Relaxed structures from a DFT study of these cases:
- W on Ga's site near the interface of amorphous Al2O3 on amorphous InGaZnO4
- W on Ga's site with added H near the interface of amorphous Al2O3 on amorphous InGaZnO4

They can include metastable forms and reference structures, such as a clean host or a free molecule. Learned potentials proposed many of the starting structures, and made any amorphous part.

A periodic cell (Al52Ga19In20O158WZn20, charge +1, net moment 2 μB), relaxed in r2SCAN:
270
Lattice="11 0 0 0 11 0 0 0 25.6374" pbc="T T T"
O 7.576 9.497 0.214
O 0.284 9.932 0.236
Ga 8.303 3.775 0.312
In 2.575 3.96 0.508
O 5.696 7.194 0.642
Zn 6.992 0.277 0.718
Zn 3.563 0.553 0.699
In 9.414 9.109 1.039
Ga 5.694 5.31 1.068
O 8.972 5.352 1.087
In 3.579 7.528 1.088
O 1.397 7.739 1.145
O 5.851 3.251 1.163
In 10.954 6.16 1.18
O 3.841 5.397 1.332
O 9.094 2.681 1.596
Zn 10.995 2.914 1.646
O 3.327 9.848 1.636
O 0.416 0.989 1.742
O 3.101 2.211 1.666
Zn 1.451 9.661 1.849
O 0.943 4.491 2.178
O 5.813 0.313 2.364
O 8.759 10.659 2.403
O 9.629 7.578 2.526
Ga 5.755 2.149 2.56
O 6.389 5.577 2.851
Zn 8.439 5.849 2.939
Ga 10.334 0.337 3.061
O 4.28 7.721 3.092
Ga 2.828 2.045 3.459
Zn 8.838 2.919 3.489
O 0.363 9.761 3.489
In 4.233 9.908 3.533
O 1.005 6.729 3.711
O 7.131 2.157 3.802
O 4.576 2.732 3.891
Zn 4.954 4.744 3.941
Ga 1.304 4.89 3.982
Ga 10.703 8.013 3.974
In 7.34 10.954 4.085
O 9.384 4.583 4.233
Zn 2.832 7.14 4.236
O 2.906 0.418 4.281
In 6.026 7.352 4.269
O 1.602 3.031 4.352
O 10.076 1.504 4.459
O 5.997 9.419 4.485
O 3.18 5.22 4.58
O 7.934 6.921 4.949
Zn 1.538 10.205 5.04
O 2.899 8.849 5.111
O 8.746 10.071 5.397
Ga 5.754 2.489 5.454
O 6.17 4.304 5.511
Zn 0.129 2.966 5.652
O 10.655 8.174 5.784
O 6.62 0.959 5.914
O 0.842 4.93 5.925
In 8.294 5.021 5.928
O 5.058 6.845 6.106
In 9.733 0.557 6.414
In 2.797 4.12 6.411
In 8.637 8.263 6.526
O 4.183 2.423 6.581
Zn 0.263 6.56 6.738
O 0.769 10.772 6.738
Zn 2.777 0.966 6.949
In 3.832 8.283 6.895
O 9.765 2.631 7.041
O 1.537 2.546 7.156
O 4.16 10.416 7.232
Zn 5.684 5.387 7.29
O 9.37 6.348 7.355
O 1.71 7.693 7.618
In 6.34 10.871 7.61
O 7.023 8.882 7.731
O 7.459 4.428 7.768
Ga 0.749 9.296 7.878
O 8.434 0.431 8.103
O 4.023 4.552 8.122
In 8.107 2.567 8.479
Ga 4.411 2.687 8.525
O 6.084 1.866 8.629
O 10.101 9.046 8.723
In 0.255 3.045 8.751
O 3.297 1.183 9.043
Zn 8.561 5.563 8.987
O 4.178 8.331 9.003
Ga 3.82 10.238 9.098
O 5.97 6.111 9.194
O 1.928 9.798 9.306
In 6.311 8.14 9.522
O 9.465 3.86 9.641
Zn 2.192 7.639 9.581
O 10.9 1.229 9.742
O 5.567 10.419 9.892
In 9.362 10.873 9.919
O 1.694 3.854 10.03
Zn 1.639 0.572 10.055
Ga 4.6 5.262 10.076
O 8.306 7.084 10.269
Ga 9.99 7.93 10.31
O 4.581 3.384 10.374
O 0.472 6.894 10.415
Zn 6.134 1.374 10.548
O 8.082 1.5 10.563
O 3.16 6.356 10.675
Ga 2.94 2.997 11.185
O 9.854 9.45 11.399
In 9.234 2.846 11.606
In 1.201 5.266 11.565
O 2.305 1.352 11.696
O 3.311 9.22 11.709
Zn 7.422 6.076 11.802
O 5.41 5.92 11.873
Ga 4.2 7.423 11.873
Zn 4.807 10.395 11.868
O 5.863 8.608 12.026
O 5.272 1.165 12.252
O 0.053 3.358 12.335
O 8.179 4.458 12.412
O 2.828 4.212 12.554
O 10.204 0.812 12.819
Ga 0.955 1.475 12.921
Ga 10.569 9.893 13.086
O 8.021 7.468 13.246
Ga 2.389 9.038 13.305
Zn 4.401 4.875 13.37
O 0.653 8.303 13.373
O 0.415 5.559 13.516
O 3.388 7.321 13.492
Ga 5.942 1.947 13.73
O 7.796 2.102 13.813
W 6.626 8.418 13.755
O 1.381 10.69 13.791
O 5.875 3.772 13.967
Al 0.068 3.94 14.123
Al 7.753 3.984 14.061
O 6.385 10.18 14.246
O 0.998 2.449 14.412
Al 0.582 6.946 14.514
O 9.481 9.945 14.568
In 9.302 1.076 14.895
O 9.43 3.735 14.87
O 7.427 5.481 15.088
O 3.099 9.227 15.075
Al 3.593 7.461 15.333
O 5.742 7.611 15.261
O 5.337 1.422 15.439
O 4.147 5.671 15.358
O 10.179 7.179 15.534
O 1.934 6.703 15.593
Al 1.884 10.411 15.594
O 3.077 3.372 15.862
Al 5.812 5.606 15.908
Al 9.82 8.915 15.947
Al 6.219 10.951 15.851
O 0.662 4.25 16.038
Al 8.641 6.425 16.024
Al 1.425 2.485 16.135
Al 2.441 5.022 16.07
O 7.874 0.268 16.337
O 2.236 0.938 16.3
O 8.162 8.204 16.272
O 0.442 9.616 16.353
O 10.544 1.854 16.53
Al 4.582 2.72 16.465
Al 9.826 3.556 16.703
O 5.744 4.045 16.841
O 5.526 9.691 16.846
Al 6.557 8.201 17.015
O 8.929 5.123 17.208
O 8.092 2.775 17.273
O 3.896 7.632 17.269
O 6.627 6.38 17.396
Al 7.298 4.277 17.666
O 2.713 10.122 17.72
O 2.497 5.206 17.837
Al 7.919 1.141 17.872
Al 4.161 9.262 17.878
O 4.272 1.873 17.958
O 1.554 2.564 18.066
Al 0.958 9.562 18.087
Al 2.617 0.988 18.173
Al 2.718 6.848 18.374
O 10.338 3.507 18.518
O 1.361 7.923 18.554
O 10.195 9.088 18.62
O 6.469 0.508 18.657
Al 10.895 1.779 18.677
Al 1.171 4.288 18.682
O 0.875 0.198 18.83
O 9.336 0.821 18.839
O 6.811 8.482 18.756
O 0.136 5.732 18.928
Al 7.223 6.752 19.195
Al 9.48 5.031 19.255
O 8.957 6.808 19.349
Al 10.701 7.428 19.307
O 7.484 4.722 19.36
Al 5.093 1.474 19.512
O 4.567 9.297 19.643
Al 9.485 10.29 19.71
Al 6.386 9.941 19.836
O 3.319 0.837 19.925
O 3.467 6.72 19.966
O 1.907 4.228 20.362
O 5.95 6.362 20.364
O 0.474 1.915 20.46
O 5.988 2.773 20.462
O 7.992 10.188 20.552
Al 0.995 0.195 20.738
Al 6.148 4.595 20.814
Al 4.859 7.738 20.778
O 5.562 0.319 20.899
O 2.051 9.729 20.851
O 9.786 4.687 20.975
O 0.107 7.462 21.032
Al 3.75 10.411 20.992
Al 2.963 5.463 21.092
O 10.458 10.381 21.121
Al 1.319 2.99 21.505
O 6.224 8.753 21.471
O 4.391 4.556 21.647
Al 6.604 1.634 21.841
Al 1.655 8.17 21.797
Al 0.071 5.772 21.85
O 3.628 8.281 22.012
O 1.847 6.289 22.177
Al 7.596 9.609 22.177
O 8.266 2.335 22.263
O 7.191 4.851 22.309
Al 8.866 4.186 22.412
O 1.025 0.474 22.549
O 2.713 2.451 22.514
O 0.482 3.995 22.657
O 3.874 10.923 22.788
Al 4.154 3.366 22.939
Al 10.622 10.253 22.903
O 6.984 0.098 23.027
O 9.074 9.083 23.016
O 5.616 2.39 23.139
O 9.792 5.936 23.114
Al 2.488 0.858 23.332
O 0.777 8.864 23.291
O 5.027 6.45 23.56
Al 4.152 7.922 23.645
Al 6.581 5.773 23.708
Al 9.288 7.463 23.781
Al 5.354 10.837 23.778
Al 8.719 1.734 23.888
O 10.015 0.548 24.2
O 9.329 3.546 24.204
O 7.582 7.178 24.192
Al 0.112 3.962 24.346
O 5.368 9.127 24.258
O 4.069 3.488 24.699
O 2.838 8.06 24.777
O 2.162 0.551 24.99
Al 5.723 2.649 25.03
Al 1.054 8.405 25.028
O 6.703 4.623 25.089
O 7.512 1.966 25.189
O 1.004 5.18 25.223
O 10.279 7.674 25.239
Al 6.567 8.234 25.21
O 5.208 0.823 25.257
O 0.606 2.602 25.352
Al 0.457 0.768 25.515

A periodic cell (Al52Ga19In20O158WZn20, charge +3), relaxed in r2SCAN:
270
Lattice="11 0 0 0 11 0 0 0 25.6374" pbc="T T T"
O 7.566 9.492 0.239
Ga 8.311 3.74 0.307
O 0.285 9.934 0.253
In 2.586 3.939 0.533
O 5.708 7.185 0.647
Zn 6.958 0.268 0.707
Zn 3.571 0.543 0.711
Ga 5.71 5.299 1.047
In 9.415 9.109 1.021
O 9.006 5.306 1.086
In 3.593 7.509 1.069
O 1.417 7.733 1.149
O 5.87 3.244 1.186
In 10.974 6.154 1.153
O 3.861 5.375 1.368
O 9.098 2.642 1.603
Zn 10.989 2.917 1.65
O 3.171 2.189 1.735
O 3.31 9.901 1.729
O 0.451 0.996 1.769
Zn 1.447 9.645 1.847
O 0.965 4.476 2.175
O 5.805 0.31 2.381
O 8.786 10.642 2.429
O 9.649 7.562 2.492
Ga 5.716 2.137 2.573
O 6.424 5.567 2.832
Zn 8.494 5.811 2.919
Ga 10.354 0.338 3.064
O 4.315 7.729 3.057
Ga 2.841 2.007 3.512
Zn 8.824 2.894 3.477
O 0.367 9.751 3.493
In 4.233 9.899 3.596
O 1.009 6.703 3.716
O 7.123 2.135 3.817
Zn 4.962 4.743 3.882
Ga 10.7 7.988 3.947
O 4.586 2.716 3.974
Ga 1.311 4.865 3.974
Zn 2.854 7.11 4.136
In 6.137 7.378 4.122
In 7.354 10.952 4.062
O 9.446 4.526 4.228
O 1.612 3.013 4.364
O 2.941 0.454 4.52
O 10.083 1.489 4.489
O 6.035 9.417 4.461
O 3.209 5.208 4.572
O 8.04 6.914 4.869
O 2.91 8.786 5.091
Zn 1.51 10.091 5.056
O 6.301 4.279 5.429
O 8.702 10.055 5.431
Ga 5.833 2.482 5.459
Zn 0.153 2.945 5.667
O 10.689 8.183 5.755
O 6.613 0.925 5.938
O 0.843 4.892 5.915
In 8.377 5.043 5.898
O 5.286 6.928 5.985
In 9.764 0.516 6.396
In 2.799 4.134 6.41
In 8.673 8.235 6.508
Zn 2.912 0.905 6.692
O 4.316 2.581 6.748
Zn 0.34 6.562 6.689
O 0.767 10.738 6.726
In 3.845 8.108 6.844
Zn 5.741 5.341 7.004
O 1.672 2.478 7.143
O 9.864 2.594 7.137
O 4.2 10.346 7.131
O 9.443 6.328 7.29
O 1.734 7.644 7.609
In 6.444 10.731 7.571
O 3.919 5.323 7.737
O 7.455 4.516 7.795
O 7.128 8.758 7.817
Ga 0.811 9.268 7.86
O 8.505 0.444 8.082
In 8.177 2.631 8.517
Ga 4.473 2.348 8.614
O 6.218 1.826 8.695
O 10.127 9.064 8.656
In 0.382 2.83 8.773
Zn 8.711 5.597 8.937
O 4.254 8.216 8.901
Ga 3.863 10.115 8.978
O 3.367 0.972 9.121
O 1.979 9.659 9.286
Ga 4.291 5.407 9.514
In 6.297 8.119 9.641
O 9.659 3.969 9.693
Zn 2.176 7.664 9.675
O 5.674 10.326 9.683
O 0.243 1.069 9.845
In 9.582 10.896 9.807
O 5.985 6.019 9.855
O 4.282 3.578 9.992
O 1.545 4.053 10.022
O 8.331 7.059 10.231
O 0.355 6.914 10.317
Ga 9.919 8.007 10.251
Zn 1.965 0.316 10.471
Zn 6.361 1.038 10.486
O 8.252 1.463 10.467
O 3.223 6.378 10.646
Ga 2.826 3.356 11.162
In 0.145 5.084 11.215
Zn 7.129 5.68 11.396
O 9.853 9.501 11.359
O 3.014 9.933 11.69
O 2.373 1.724 11.807
O 5.996 8.743 11.76
In 9.087 2.555 11.934
Zn 4.833 10.321 11.882
O 5.481 1.082 12.158
Ga 3.926 6.256 12.321
O 10.886 3.359 12.359
O 8.129 4.42 12.352
O 3.244 4.531 12.547
O 5.769 6.348 12.754
O 10.25 0.832 12.851
Ga 1.035 1.457 13.013
Ga 10.582 9.889 13.06
O 0.382 5.584 13.329
O 0.747 8.371 13.254
Ga 2.466 9.202 13.267
O 3.658 7.666 13.427
O 7.983 7.776 13.46
W 6.313 8.091 13.483
Ga 6.037 1.84 13.68
O 7.895 2.071 13.758
O 5.895 3.645 13.931
O 1.331 10.767 13.89
Al 0.054 4.027 14.12
Al 7.712 4.068 14.055
Zn 4.038 4.029 14.159
O 6.157 9.861 14.158
O 1.154 2.639 14.338
Al 0.582 6.978 14.329
O 9.496 9.911 14.54
O 9.404 3.849 14.839
In 9.299 0.973 14.944
O 7.383 5.518 15.079
O 3.068 9.281 15.095
Al 3.6 7.536 15.345
O 5.689 7.556 15.316
O 5.33 1.338 15.367
O 4.085 5.692 15.379
O 1.931 6.73 15.408
O 10.184 7.162 15.371
Al 1.866 10.417 15.689
Al 6.143 10.781 15.695
O 3.16 3.402 15.817
Al 5.773 5.704 15.926
Al 9.825 8.86 15.907
O 0.687 4.309 15.991
Al 8.677 6.411 15.964
Al 1.374 2.518 16.113
Al 2.381 5.109 16.091
O 7.77 0.227 16.254
O 2.214 0.994 16.297
O 10.534 1.909 16.39
O 8.252 8.136 16.411
O 0.395 9.613 16.393
Al 4.646 2.647 16.494
Al 9.739 3.553 16.686
O 5.73 4.046 16.778
O 5.511 9.649 16.852
Al 6.592 8.188 17.019
O 8.045 2.763 17.21
O 8.901 5.13 17.184
O 3.806 7.643 17.267
O 6.572 6.361 17.447
Al 7.267 4.3 17.645
O 2.673 10.136 17.684
Al 7.85 1.111 17.811
O 2.448 5.236 17.837
Al 4.129 9.263 17.877
O 4.251 1.863 17.972
O 1.517 2.599 18.04
Al 0.91 9.556 18.133
Al 2.58 1.003 18.182
Al 2.694 6.863 18.421
O 10.287 3.494 18.488
O 1.329 7.916 18.582
O 6.44 0.504 18.666
Al 10.867 1.797 18.738
Al 1.142 4.304 18.705
O 10.189 9.09 18.701
O 0.858 0.225 18.832
O 9.312 0.811 18.753
O 6.798 8.483 18.771
O 0.095 5.722 18.943
Al 7.203 6.757 19.21
Al 9.441 5.018 19.284
Al 10.662 7.423 19.349
O 7.475 4.686 19.354
O 8.93 6.789 19.397
Al 5.072 1.46 19.538
O 4.539 9.293 19.638
Al 9.454 10.318 19.721
Al 6.366 9.939 19.84
O 3.287 0.831 19.931
O 3.467 6.71 19.985
O 1.908 4.229 20.366
O 5.944 6.347 20.382
O 0.462 1.934 20.474
O 5.967 2.76 20.478
O 7.965 10.227 20.562
Al 0.989 0.203 20.753
Al 6.143 4.581 20.824
Al 4.859 7.733 20.781
O 2.022 9.722 20.846
O 5.532 0.306 20.913
O 9.789 4.656 20.991
Al 3.729 10.393 21.005
Al 2.964 5.458 21.118
O 0.089 7.448 21.067
O 10.429 10.435 21.132
Al 1.328 2.993 21.522
O 6.22 8.751 21.468
O 4.389 4.551 21.672
Al 6.598 1.625 21.849
Al 1.642 8.166 21.806
Al 0.07 5.757 21.872
O 3.625 8.299 22.01
O 1.849 6.293 22.194
Al 7.591 9.61 22.178
O 8.259 2.326 22.271
O 7.187 4.839 22.318
Al 8.859 4.17 22.425
O 2.717 2.448 22.53
O 1.024 0.483 22.559
O 0.5 3.999 22.671
O 3.861 10.913 22.802
Al 10.614 10.262 22.908
O 6.983 0.097 23.037
Al 4.155 3.36 22.959
O 9.071 9.082 23.017
O 9.788 5.915 23.132
O 5.611 2.375 23.157
Al 2.487 0.857 23.348
O 0.778 8.878 23.297
O 5.028 6.46 23.578
Al 4.157 7.937 23.64
Al 6.582 5.772 23.707
Al 9.292 7.457 23.774
Al 5.349 10.841 23.778
Al 8.715 1.716 23.89
O 10.019 0.543 24.22
O 9.34 3.524 24.215
O 7.588 7.172 24.199
O 5.374 9.132 24.264
Al 0.122 3.957 24.356
O 4.072 3.476 24.726
O 2.85 8.086 24.786
O 2.168 0.549 25.011
Al 5.728 2.642 25.041
Al 1.06 8.414 25.025
O 6.706 4.614 25.093
O 7.513 1.96 25.197
O 1.031 5.172 25.226
O 10.291 7.673 25.234
Al 6.57 8.23 25.206
O 5.21 0.814 25.271
O 0.626 2.602 25.374
Al 0.463 0.768 25.528

A periodic cell (Al52Ga19In20O158WZn20, charge +2, net moment 1 μB), relaxed in r2SCAN:
270
Lattice="11 0 0 0 11 0 0 0 25.6374" pbc="T T T"
O 7.569 9.488 0.225
Ga 8.316 3.752 0.305
O 0.281 9.929 0.254
In 2.582 3.947 0.518
Zn 6.986 0.264 0.74
Zn 3.565 0.546 0.71
O 5.703 7.19 0.67
In 9.408 9.107 1.032
Ga 5.7 5.301 1.068
O 8.982 5.333 1.077
In 3.583 7.513 1.104
O 5.847 3.245 1.175
In 10.955 6.156 1.161
O 1.402 7.735 1.165
O 3.848 5.38 1.364
O 9.098 2.671 1.613
Zn 10.998 2.916 1.65
O 3.098 2.193 1.699
O 3.302 9.885 1.711
O 0.414 0.988 1.755
Zn 1.433 9.655 1.862
O 0.933 4.499 2.181
O 5.8 0.308 2.398
O 8.729 10.659 2.408
O 9.598 7.57 2.521
Ga 5.731 2.144 2.566
O 6.389 5.583 2.862
Zn 8.428 5.838 2.907
Ga 10.302 0.35 3.049
O 4.267 7.729 3.108
Ga 2.815 2.039 3.488
Zn 8.816 2.929 3.491
O 0.32 9.762 3.485
In 4.194 9.918 3.597
O 0.98 6.735 3.731
O 7.109 2.171 3.817
O 4.562 2.739 3.9
Zn 4.928 4.749 3.917
Ga 1.282 4.897 3.979
Ga 10.663 8.007 3.965
In 7.311 10.953 4.091
O 9.361 4.597 4.234
Zn 2.812 7.139 4.231
O 1.576 3.04 4.345
In 6.014 7.359 4.266
O 2.879 0.461 4.442
O 10.05 1.504 4.462
O 5.965 9.425 4.528
O 3.16 5.221 4.576
O 7.909 6.953 4.98
Zn 1.459 10.157 5.047
O 2.858 8.847 5.114
Ga 5.771 2.508 5.444
O 8.711 10.072 5.407
O 6.157 4.331 5.509
Zn 0.112 2.958 5.64
O 10.632 8.19 5.774
O 6.617 0.97 5.926
O 0.821 4.933 5.93
In 8.276 5.051 5.919
O 5.02 6.852 6.094
In 9.695 0.562 6.409
In 2.773 4.123 6.395
In 8.624 8.279 6.548
O 4.184 2.45 6.551
Zn 2.815 0.965 6.742
Zn 0.257 6.579 6.711
O 0.707 10.768 6.732
In 3.812 8.284 6.897
O 9.758 2.626 7.039
O 1.533 2.527 7.117
O 4.143 10.414 7.177
Zn 5.657 5.383 7.266
O 9.373 6.364 7.348
O 1.688 7.72 7.609
In 6.322 10.891 7.626
O 7.468 4.443 7.758
O 7.027 8.903 7.77
Ga 0.722 9.319 7.885
O 8.416 0.441 8.11
O 3.979 4.55 8.117
In 8.099 2.58 8.474
Ga 4.361 2.676 8.492
O 6.071 1.93 8.587
In 0.252 3.012 8.72
O 10.067 9.054 8.71
O 3.25 1.187 8.982
Zn 8.595 5.546 8.967
O 4.145 8.371 9.013
Ga 3.781 10.286 9.035
O 5.898 6.131 9.124
O 1.899 9.805 9.316
In 6.292 8.131 9.527
O 9.48 3.848 9.636
Zn 2.147 7.661 9.572
O 10.878 1.21 9.717
O 5.525 10.527 9.788
In 9.33 10.882 9.925
Zn 1.631 0.605 10.029
O 1.687 3.82 10.011
Ga 4.568 5.236 10.032
O 8.285 7.046 10.238
Ga 9.948 7.913 10.269
O 4.551 3.352 10.351
O 0.425 6.874 10.357
Zn 6.073 1.464 10.513
O 8.045 1.512 10.55
O 3.108 6.367 10.672
Ga 2.931 2.996 11.209
O 9.767 9.415 11.375
In 1.127 5.221 11.499
In 9.201 2.828 11.624
O 2.291 1.343 11.692
Zn 7.382 6.022 11.74
Ga 4.222 7.446 11.72
O 5.855 8.567 11.665
O 5.385 5.838 11.755
O 3.296 9.192 11.771
Zn 4.921 10.347 11.775
O 5.265 1.145 12.223
O 0.04 3.326 12.32
O 8.196 4.467 12.42
O 2.826 4.26 12.539
O 10.209 0.767 12.776
Ga 0.938 1.481 12.92
Ga 10.496 9.874 13.049
Zn 4.459 4.833 13.344
O 7.708 7.39 13.267
O 0.72 8.343 13.265
Ga 2.341 9.305 13.294
O 0.34 5.572 13.414
O 4.387 7.506 13.585
Ga 5.975 1.916 13.692
W 6.233 8.222 13.69
O 7.839 2.085 13.767
O 5.911 3.737 13.931
O 1.367 10.766 13.889
Al 0.072 3.96 14.121
Al 7.766 3.991 14.076
O 6.237 10.023 14.173
O 1.012 2.471 14.39
Al 0.596 6.962 14.389
O 9.488 9.916 14.568
In 9.316 1.06 14.9
O 9.439 3.734 14.871
O 3.077 9.171 15.012
O 7.448 5.465 15.138
O 2.052 6.679 15.299
O 5.356 1.384 15.391
O 4.205 5.655 15.361
O 10.214 7.169 15.426
Al 3.712 7.464 15.385
O 5.834 7.586 15.522
Al 1.937 10.379 15.72
O 3.116 3.367 15.834
Al 6.202 10.873 15.768
Al 9.857 8.882 15.938
O 0.703 4.285 15.969
Al 2.487 5.024 16.001
Al 5.848 5.653 15.995
Al 8.706 6.408 16.035
Al 1.455 2.504 16.11
O 7.843 0.258 16.286
O 2.263 0.96 16.302
Al 4.624 2.708 16.439
O 0.452 9.583 16.386
O 10.564 1.859 16.506
O 8.309 8.149 16.463
Al 9.816 3.539 16.71
O 5.77 4.037 16.848
O 5.562 9.693 16.891
Al 6.657 8.205 17.076
O 8.979 5.12 17.23
O 8.106 2.775 17.269
O 3.85 7.637 17.273
O 6.675 6.329 17.509
O 2.717 10.096 17.634
Al 7.319 4.295 17.692
Al 7.92 1.124 17.841
O 2.47 5.242 17.771
O 4.308 1.863 17.937
Al 4.181 9.256 17.893
O 1.575 2.58 18.047
Al 0.95 9.547 18.129
Al 2.642 1.01 18.161
Al 2.72 6.84 18.405
O 10.365 3.5 18.513
O 1.374 7.916 18.592
O 6.503 0.505 18.687
Al 10.919 1.773 18.675
Al 1.194 4.294 18.675
O 10.225 9.084 18.696
O 0.919 0.201 18.827
O 9.357 0.8 18.799
O 6.833 8.475 18.82
O 0.161 5.727 18.972
Al 9.505 5.013 19.288
Al 7.256 6.739 19.253
O 7.528 4.682 19.405
O 8.984 6.788 19.418
Al 10.709 7.422 19.361
Al 5.119 1.47 19.505
O 4.569 9.291 19.654
Al 9.483 10.3 19.733
O 3.347 0.827 19.897
Al 6.4 9.946 19.863
O 3.503 6.694 19.969
O 1.954 4.214 20.348
O 5.98 6.348 20.414
O 0.498 1.913 20.455
O 5.99 2.762 20.48
O 7.999 10.212 20.588
Al 1.007 0.194 20.75
Al 6.173 4.577 20.835
Al 4.88 7.729 20.794
O 5.562 0.313 20.915
O 2.07 9.731 20.864
O 9.822 4.656 21.004
Al 3.768 10.422 20.997
Al 2.991 5.45 21.107
O 0.122 7.459 21.08
O 10.466 10.396 21.136
Al 1.349 2.987 21.499
O 6.231 8.758 21.496
O 4.415 4.552 21.678
Al 1.677 8.165 21.818
Al 6.609 1.623 21.851
Al 0.096 5.757 21.876
O 3.638 8.256 22.026
O 1.873 6.276 22.187
Al 7.609 9.605 22.201
O 8.272 2.318 22.271
O 7.209 4.832 22.335
Al 8.878 4.16 22.423
O 2.738 2.431 22.51
O 1.033 0.476 22.562
O 0.531 3.987 22.668
O 3.884 10.91 22.802
Al 10.636 10.25 22.913
Al 4.167 3.351 22.952
O 9.091 9.074 23.031
O 6.998 0.094 23.055
O 9.818 5.915 23.142
O 5.626 2.372 23.16
Al 2.499 0.849 23.343
O 0.801 8.87 23.31
O 5.042 6.445 23.611
Al 6.596 5.762 23.721
Al 4.161 7.915 23.662
Al 9.302 7.449 23.786
Al 5.363 10.83 23.794
Al 8.715 1.707 23.893
O 10.024 0.538 24.217
O 9.348 3.521 24.209
O 7.597 7.167 24.209
Al 0.13 3.954 24.347
O 5.372 9.121 24.276
O 4.072 3.47 24.716
O 2.853 8.065 24.806
O 2.168 0.538 25.003
Al 5.729 2.636 25.043
Al 1.065 8.408 25.041
O 6.712 4.613 25.106
O 7.52 1.959 25.206
O 1.023 5.173 25.228
O 10.291 7.671 25.249
Al 6.568 8.218 25.217
O 5.217 0.809 25.282
O 0.625 2.6 25.368
Al 0.462 0.765 25.522
